Relaxed structures: R-3m Bi(0001) on P63/mmc La(0001)

9 cells of Bi(0001) on 13 of La(0001), with [2-1-10] along [7-5-20]; the film is strained by −0.4% and −0.4% in the plane and +0.7% along its normal. The learned potential PET-MAD placed the film on the substrate, for up to three pairs of terminations. DFT then relaxed up to 6 Å on each side of the interface, with the rest of the substrate held and the rest of the film rigid, and the same atoms of each slab alone.

The strained slab of R-3m Bi(0001) alone (Bi54), relaxed in r2SCAN+rVV10:
54
Lattice="-3.7503 12.9913 0 -9.3757 -9.7435 0 0 0 23.04" pbc="T T F"
Bi -8.737 -8.689 6.568
Bi -5.612 -5.442 6.568
Bi -9.987 -4.359 6.569
Bi -2.486 -2.193 6.568
Bi -6.862 -1.11 6.569
Bi -11.238 -0.028 6.57
Bi -3.737 2.137 6.568
Bi -8.112 3.22 6.569
Bi -4.987 6.468 6.569
Bi -7.487 -3.639 8.192
Bi -4.361 -0.391 8.192
Bi -8.737 0.692 8.192
Bi -1.236 2.857 8.192
Bi -5.612 3.94 8.192
Bi -9.988 5.022 8.192
Bi -2.486 7.187 8.192
Bi -6.863 8.27 8.192
Bi -3.737 11.519 8.193
Bi -8.115 -6.182 10.699
Bi -4.99 -2.934 10.699
Bi -9.365 -1.852 10.699
Bi -1.865 0.313 10.699
Bi -6.24 1.396 10.699
Bi -10.615 2.479 10.699
Bi -3.115 4.644 10.699
Bi -7.49 5.726 10.699
Bi -4.365 8.974 10.698
Bi -8.739 -8.709 12.309
Bi -5.614 -5.461 12.309
Bi -9.989 -4.378 12.309
Bi -2.489 -2.213 12.309
Bi -6.864 -1.13 12.309
Bi -11.239 -0.048 12.309
Bi -3.739 2.118 12.309
Bi -8.114 3.2 12.309
Bi -4.989 6.448 12.309
Bi -7.502 -3.651 14.864
Bi -4.377 -0.404 14.864
Bi -8.752 0.679 14.864
Bi -1.251 2.844 14.864
Bi -5.627 3.927 14.864
Bi -10.002 5.01 14.864
Bi -2.501 7.175 14.864
Bi -6.877 8.257 14.864
Bi -3.751 11.505 14.864
Bi -8.123 -6.178 16.472
Bi -4.998 -2.93 16.472
Bi -9.373 -1.847 16.472
Bi -1.873 0.318 16.472
Bi -6.248 1.401 16.472
Bi -10.623 2.483 16.472
Bi -3.123 4.649 16.472
Bi -7.498 5.731 16.472
Bi -4.373 8.979 16.472
